Relaxed point defects in Zr9Pt11 (I4/m)

Each is one defect in a periodic cell, named by the atoms that it adds and removes. Nearby atoms may have rearranged, and its site needn't be the most stable one. Unless it was free, the lattice is the bulk crystal's, which may come from another functional.

One interstitial He atom (HePt11Zr9), relaxed in r2SCAN with the lattice free:
21
Lattice="0.0008 -0.0012 6.9177 5.2397 -5.2382 -17.2927 5.2446 5.2391 17.2939" pbc="T T T"
Pt 3.908 -2.693 -8.753
Zr 5.953 -2.625 -6.841
Pt 3.954 -2.718 -4.814
Zr 6.127 -2.108 -3.352
Pt 7.901 -1.193 -1.356
Zr 3.037 -0.948 0.107
He 10.402 0.017 0.515
Pt 7.876 -1.24 1.624
Pt 5.165 0.016 1.855
Pt 10.408 0.016 2.844
Zr 2.521 -0.774 3.536
Zr 7.809 0.806 3.535
Pt 5.165 0.015 5.318
Zr 10.407 0.018 5.43
Pt 2.429 1.225 5.562
Zr 7.293 0.978 7.026
Pt 2.455 1.27 8.541
Zr 4.203 2.139 10.483
Pt 6.422 2.723 12.003
Zr 4.376 2.657 13.911
Pt 6.376 2.75 15.939

One interstitial H atom (HPt11Zr9), relaxed in r2SCAN with the lattice free:
21
Lattice="0.0097 -0.0012 -6.8756 -5.1992 5.2659 -17.1806 5.1124 5.1853 17.1825" pbc="T T T"
Pt -2.756 6.515 -15.645
Zr -2.82 4.501 -13.608
Pt -2.784 6.516 -11.618
Zr -2.008 4.322 -10.204
Pt -1.272 2.525 -8.185
Zr -1.08 7.358 -6.762
Pt -1.283 2.505 -5.332
Pt -0.094 5.261 -5.132
Pt -0.006 0.06 -4.627
Zr 0.734 2.407 -3.297
Zr -0.899 8.192 -3.26
Pt -0.086 5.29 -1.466
Pt 1.122 8.054 -1.303
Zr 0.92 3.203 0.099
Pt 1.107 8.032 1.557
Pt 2.59 4.031 2.151
Zr 1.819 6.235 3.55
Pt 2.624 4.049 4.976
Zr 2.686 6.048 7.033
H 4.732 5.155 14.305
Zr 5.049 5.248 16.623
